Relaxed structures from a DFT study of cyclo[CH(SiH2)CHCHCHCH] adsorbed on Co/Si-terminated CoSi(100)

They can include metastable forms and reference structures, such as a clean host or a free molecule. Learned potentials proposed many of the starting structures, and made any amorphous part.

A slab (C5Co48H7Si49), relaxed in rev-vdW-DF2 with the first 48 atoms held:
109
Lattice="12.4992 0 0 -3.1248 9.3744 0 0 0 25" pbc="T T F"
Co 0 2.219 6
Co 6.25 2.219 6
Co 3.125 5.344 6
Co 9.374 5.344 6
Co 0 8.469 6
Co 6.25 8.469 6
Si 0.983 0 6.055
Si 7.232 0 6.055
Si 4.107 3.125 6.055
Si 10.357 3.125 6.055
Si 0.983 6.25 6.055
Si 7.232 6.25 6.055
Si 4.687 0.58 6.874
Si 10.937 0.58 6.874
Co 2.468 1.562 6.929
Co 8.718 1.562 6.929
Si 1.562 3.704 6.874
Si 7.812 3.704 6.874
Co -0.657 4.687 6.929
Co 5.593 4.687 6.929
Si -1.562 6.829 6.874
Si 4.687 6.829 6.874
Co 2.468 7.812 6.929
Co 8.718 7.812 6.929
Co 4.687 2.468 8.21
Co 10.937 2.468 8.21
Co 1.562 5.593 8.21
Co 7.812 5.593 8.21
Co -1.562 8.718 8.21
Co 4.687 8.718 8.21
Si 0.58 1.562 8.264
Si 6.829 1.562 8.264
Si 3.704 4.687 8.264
Si 9.954 4.687 8.264
Si 0.58 7.812 8.264
Si 6.829 7.812 8.264
Co 5.344 0 9.139
Co 11.594 0 9.139
Si 3.125 0.983 9.084
Si 9.374 0.983 9.084
Co 2.219 3.125 9.139
Co 8.469 3.125 9.139
Si 0 4.107 9.084
Si 6.25 4.107 9.084
Co -0.906 6.25 9.139
Co 5.344 6.25 9.139
Si 3.125 7.232 9.084
Si 9.374 7.232 9.084
Co 0 2.207 10.426
Co 6.276 2.225 10.429
Co 3.127 5.34 10.418
Co 9.385 5.342 10.438
Co 0.018 8.459 10.414
Co 6.269 8.485 10.418
Si 7.24 0.021 10.495
Si 4.113 3.128 10.479
Si 10.345 3.115 10.527
Si 0.976 6.248 10.495
Si 7.239 6.263 10.486
Si -2.131 9.363 10.476
Si 4.701 0.567 11.293
Si 10.951 0.574 11.301
Co 2.518 1.532 11.283
Si 1.559 3.697 11.29
Si 7.827 3.705 11.349
Co -0.66 4.631 11.337
Co 5.593 4.683 11.276
Si -1.55 6.801 11.302
Si 4.683 6.825 11.287
Co 2.482 7.789 11.3
Co 8.724 7.816 11.345
Co 8.739 1.576 11.415
Co 4.74 2.505 12.596
Co 1.597 5.611 12.603
Co 7.841 5.636 12.602
Co -1.494 8.713 12.582
Co 4.72 8.715 12.583
Si 0.676 1.502 12.718
Co 10.992 2.388 12.723
Si 6.851 1.577 12.811
Si 3.722 4.689 12.839
Si 9.958 4.647 12.9
Si 0.62 7.793 12.862
Si 6.868 7.788 12.864
Co 2.22 3.064 13.368
Si 6.264 4.14 13.409
Co -0.915 6.187 13.4
Co 5.312 6.223 13.406
Co 2.215 9.334 13.388
Si 3.237 0.947 13.464
Si 0.094 4.067 13.482
Si 3.201 7.204 13.463
Si 9.489 7.173 13.48
Co 8.545 9.301 13.495
Si 9.4 0.775 13.558
Co 8.374 3.161 13.69
Si 11.633 1.703 14.902
H 8.518 9.319 15.069
C 7.726 1.974 15.35
C 8.962 1.113 15.425
H 6.719 1.557 15.432
C 9.444 3.442 15.607
H 0.36 2.038 15.7
C 8.034 3.331 15.68
H 9.983 4.375 15.785
C 10.064 2.088 15.899
H 8.876 0.187 16.015
H 7.335 4.107 15.989
H 10.247 1.991 16.989

A slab (C5Co48H7Si49), relaxed in rev-vdW-DF2 with the first 48 atoms held:
109
Lattice="12.4992 0 0 -3.1248 9.3744 0 0 0 25" pbc="T T F"
Co 0 2.219 6
Co 6.25 2.219 6
Co 3.125 5.344 6
Co 9.374 5.344 6
Co 0 8.469 6
Co 6.25 8.469 6
Si 0.983 0 6.055
Si 7.232 0 6.055
Si 4.107 3.125 6.055
Si 10.357 3.125 6.055
Si 0.983 6.25 6.055
Si 7.232 6.25 6.055
Si 4.687 0.58 6.874
Si 10.937 0.58 6.874
Co 2.468 1.562 6.929
Co 8.718 1.562 6.929
Si 1.562 3.704 6.874
Si 7.812 3.704 6.874
Co -0.657 4.687 6.929
Co 5.593 4.687 6.929
Si -1.562 6.829 6.874
Si 4.687 6.829 6.874
Co 2.468 7.812 6.929
Co 8.718 7.812 6.929
Co 4.687 2.468 8.21
Co 10.937 2.468 8.21
Co 1.562 5.593 8.21
Co 7.812 5.593 8.21
Co -1.562 8.718 8.21
Co 4.687 8.718 8.21
Si 0.58 1.562 8.264
Si 6.829 1.562 8.264
Si 3.704 4.687 8.264
Si 9.954 4.687 8.264
Si 0.58 7.812 8.264
Si 6.829 7.812 8.264
Co 5.344 0 9.139
Co 11.594 0 9.139
Si 3.125 0.983 9.084
Si 9.374 0.983 9.084
Co 2.219 3.125 9.139
Co 8.469 3.125 9.139
Si 0 4.107 9.084
Si 6.25 4.107 9.084
Co -0.906 6.25 9.139
Co 5.344 6.25 9.139
Si 3.125 7.232 9.084
Si 9.374 7.232 9.084
Co 0.001 2.234 10.446
Co 6.263 2.215 10.418
Co 3.14 5.33 10.408
Co 9.396 5.342 10.428
Co 0.008 8.456 10.427
Co 6.263 8.481 10.428
Si 0.984 0.004 10.482
Si 7.229 0.004 10.489
Si 4.111 3.119 10.493
Si 10.364 3.14 10.53
Si 0.978 6.235 10.498
Si 7.233 6.25 10.476
Si 4.702 0.561 11.293
Si 10.952 0.607 11.295
Co 2.494 1.521 11.303
Co 8.728 1.57 11.325
Si 1.578 3.688 11.298
Si 7.821 3.695 11.31
Co 5.616 4.656 11.3
Si -1.543 6.824 11.332
Si 4.687 6.803 11.295
Co 2.474 7.772 11.303
Co 8.716 7.81 11.267
Co -0.649 4.68 11.422
Co 4.765 2.479 12.606
Co 1.609 5.578 12.594
Co 7.855 5.619 12.596
Co -1.539 8.746 12.601
Co 4.7 8.706 12.59
Co 11.008 2.507 12.757
Si 3.744 4.682 12.846
Si 9.967 4.732 12.798
Si 0.578 7.78 12.831
Si 6.859 7.779 12.839
Si 6.865 1.533 12.872
Si 0.632 1.551 12.868
Si 9.41 0.834 13.374
Co 2.303 3.039 13.353
Co 5.347 6.183 13.409
Si 9.38 7.261 13.388
Co 2.207 9.3 13.391
Co 8.426 9.357 13.408
Si 3.245 0.913 13.456
Co 8.507 3.041 13.512
Si 6.349 4.072 13.455
Si 3.207 7.165 13.458
Si 0.205 3.988 13.625
Co -0.97 6.233 13.653
Si 10.234 2.796 14.956
H 8.545 3.161 15.098
C 0.011 4.385 15.528
C 10.522 5.664 15.512
C 0.283 5.868 15.462
H 1.285 6.29 15.516
C -0.906 6.607 15.639
H 9.474 5.93 15.675
H 10.387 1.673 15.944
C 11.011 4.287 15.872
H -0.984 7.67 15.865
H 0.685 3.801 16.174
H 10.854 4.114 16.957

A slab (C5Co48H7Si49), relaxed in rev-vdW-DF2 with the first 48 atoms held:
109
Lattice="12.4992 0 0 -3.1248 9.3744 0 0 0 25" pbc="T T F"
Co 0 2.219 6
Co 6.25 2.219 6
Co 3.125 5.344 6
Co 9.374 5.344 6
Co 0 8.469 6
Co 6.25 8.469 6
Si 0.983 0 6.055
Si 7.232 0 6.055
Si 4.107 3.125 6.055
Si 10.357 3.125 6.055
Si 0.983 6.25 6.055
Si 7.232 6.25 6.055
Si 4.687 0.58 6.874
Si 10.937 0.58 6.874
Co 2.468 1.562 6.929
Co 8.718 1.562 6.929
Si 1.562 3.704 6.874
Si 7.812 3.704 6.874
Co -0.657 4.687 6.929
Co 5.593 4.687 6.929
Si -1.562 6.829 6.874
Si 4.687 6.829 6.874
Co 2.468 7.812 6.929
Co 8.718 7.812 6.929
Co 4.687 2.468 8.21
Co 10.937 2.468 8.21
Co 1.562 5.593 8.21
Co 7.812 5.593 8.21
Co -1.562 8.718 8.21
Co 4.687 8.718 8.21
Si 0.58 1.562 8.264
Si 6.829 1.562 8.264
Si 3.704 4.687 8.264
Si 9.954 4.687 8.264
Si 0.58 7.812 8.264
Si 6.829 7.812 8.264
Co 5.344 0 9.139
Co 11.594 0 9.139
Si 3.125 0.983 9.084
Si 9.374 0.983 9.084
Co 2.219 3.125 9.139
Co 8.469 3.125 9.139
Si 0 4.107 9.084
Si 6.25 4.107 9.084
Co -0.906 6.25 9.139
Co 5.344 6.25 9.139
Si 3.125 7.232 9.084
Si 9.374 7.232 9.084
Co 0.008 2.215 10.423
Co 6.25 2.209 10.437
Co 9.385 5.335 10.423
Co 3.133 5.35 10.426
Co 0.016 8.474 10.426
Co 6.268 8.467 10.42
Si 0.981 0.002 10.489
Si 7.237 0.008 10.491
Si 4.109 3.118 10.498
Si 10.359 3.117 10.497
Si 7.235 6.245 10.494
Si 0.982 6.259 10.485
Si 4.711 0.577 11.323
Si 10.949 0.567 11.308
Co 8.745 1.53 11.312
Co 2.475 1.563 11.321
Si 1.568 3.692 11.312
Si 7.822 3.683 11.302
Co 5.613 4.645 11.318
Co -0.639 4.654 11.308
Si -1.559 6.804 11.3
Si 4.714 6.832 11.278
Co 2.469 7.827 11.339
Co 8.734 7.781 11.314
Co 11.002 2.489 12.626
Co 1.585 5.61 12.599
Co 7.858 5.603 12.607
Co -1.534 8.712 12.595
Co 4.745 8.733 12.601
Co 4.745 2.465 12.692
Si 3.703 4.716 12.727
Si 9.982 4.667 12.848
Si 0.605 7.765 12.83
Si 0.62 1.548 12.876
Si 6.873 1.504 12.865
Si 6.867 7.794 12.868
Si 3.144 0.848 13.397
Co 8.468 3.057 13.403
Co -0.913 6.183 13.416
Co 5.333 6.198 13.369
Si 3.234 7.174 13.42
Co 8.47 9.319 13.406
Si 9.479 0.943 13.482
Co 2.288 3.039 13.517
Si 6.368 4.046 13.475
Si 0.099 4.069 13.47
Si 9.463 7.177 13.478
Co 2.195 9.289 13.587
Si 4.086 3.008 14.898
H 2.339 3.208 15.083
C 5.597 0.619 15.568
H 4.448 4.287 15.615
C 1.96 8.674 15.649
H 6.658 0.858 15.668
H 2.565 7.789 15.854
C 4.55 1.576 16.106
C 0.57 8.762 16.116
H -0.102 7.908 16.204
C 3.379 0.68 16.384
H 2.407 1.041 16.718
H 4.919 2.073 17.024

A slab (C5Co48H7Si49), relaxed in rev-vdW-DF2 with the first 48 atoms held:
109
Lattice="12.4992 0 0 -3.1248 9.3744 0 0 0 25" pbc="T T F"
Co 0 2.219 6
Co 6.25 2.219 6
Co 3.125 5.344 6
Co 9.374 5.344 6
Co 0 8.469 6
Co 6.25 8.469 6
Si 0.983 0 6.055
Si 7.232 0 6.055
Si 4.107 3.125 6.055
Si 10.357 3.125 6.055
Si 0.983 6.25 6.055
Si 7.232 6.25 6.055
Si 4.687 0.58 6.874
Si 10.937 0.58 6.874
Co 2.468 1.562 6.929
Co 8.718 1.562 6.929
Si 1.562 3.704 6.874
Si 7.812 3.704 6.874
Co -0.657 4.687 6.929
Co 5.593 4.687 6.929
Si -1.562 6.829 6.874
Si 4.687 6.829 6.874
Co 2.468 7.812 6.929
Co 8.718 7.812 6.929
Co 4.687 2.468 8.21
Co 10.937 2.468 8.21
Co 1.562 5.593 8.21
Co 7.812 5.593 8.21
Co -1.562 8.718 8.21
Co 4.687 8.718 8.21
Si 0.58 1.562 8.264
Si 6.829 1.562 8.264
Si 3.704 4.687 8.264
Si 9.954 4.687 8.264
Si 0.58 7.812 8.264
Si 6.829 7.812 8.264
Co 5.344 0 9.139
Co 11.594 0 9.139
Si 3.125 0.983 9.084
Si 9.374 0.983 9.084
Co 2.219 3.125 9.139
Co 8.469 3.125 9.139
Si 0 4.107 9.084
Si 6.25 4.107 9.084
Co -0.906 6.25 9.139
Co 5.344 6.25 9.139
Si 3.125 7.232 9.084
Si 9.374 7.232 9.084
Co -0.008 2.199 10.442
Co 6.26 2.216 10.425
Co 3.134 5.335 10.418
Co 9.386 5.356 10.419
Co 0.022 8.467 10.418
Co 6.268 8.483 10.42
Si 0.985 0.009 10.494
Si 7.232 0.014 10.493
Si 4.108 3.119 10.497
Si 10.351 3.103 10.507
Si 0.988 6.246 10.494
Si 7.233 6.268 10.478
Si 4.698 0.569 11.308
Co 2.492 1.529 11.31
Si 1.571 3.68 11.293
Si 7.808 3.705 11.301
Co -0.639 4.63 11.313
Co 5.602 4.665 11.298
Si -1.522 6.829 11.27
Si 4.685 6.81 11.289
Co 2.49 7.786 11.31
Si 10.94 0.564 11.356
Co 8.72 1.565 11.352
Co 8.723 7.835 11.354
Co 4.747 2.495 12.623
Co 1.61 5.594 12.602
Co 7.839 5.636 12.581
Co -1.484 8.721 12.594
Co 4.731 8.715 12.588
Co 10.941 2.412 12.701
Si 9.952 4.725 12.704
Si 6.854 7.798 12.797
Si 0.606 1.485 12.881
Si 6.865 1.575 12.884
Si 3.735 4.669 12.865
Si 0.634 7.79 12.872
Co -0.884 6.175 13.35
Co 2.21 3.048 13.388
Co 5.329 6.203 13.402
Si 9.535 7.125 13.414
Co 2.226 9.327 13.406
Si 3.232 0.942 13.476
Co 8.496 3.139 13.491
Si 0.111 4.014 13.452
Si 6.333 4.105 13.457
Si 3.217 7.187 13.469
Si 9.277 0.895 13.583
Co 8.561 9.198 13.693
Si 10.296 3.118 14.877
H 8.569 3.227 15.078
H 6.892 7.591 15.447
C 7.342 8.583 15.373
C 9.652 0.474 15.455
C 11.999 0.873 15.566
H 0.455 1.379 15.73
H 10.695 4.348 15.65
C 8.712 8.84 15.677
C 10.677 1.548 15.884
H 9.462 8.117 15.996
H 8.743 0.426 16.074
H 10.617 1.746 16.974
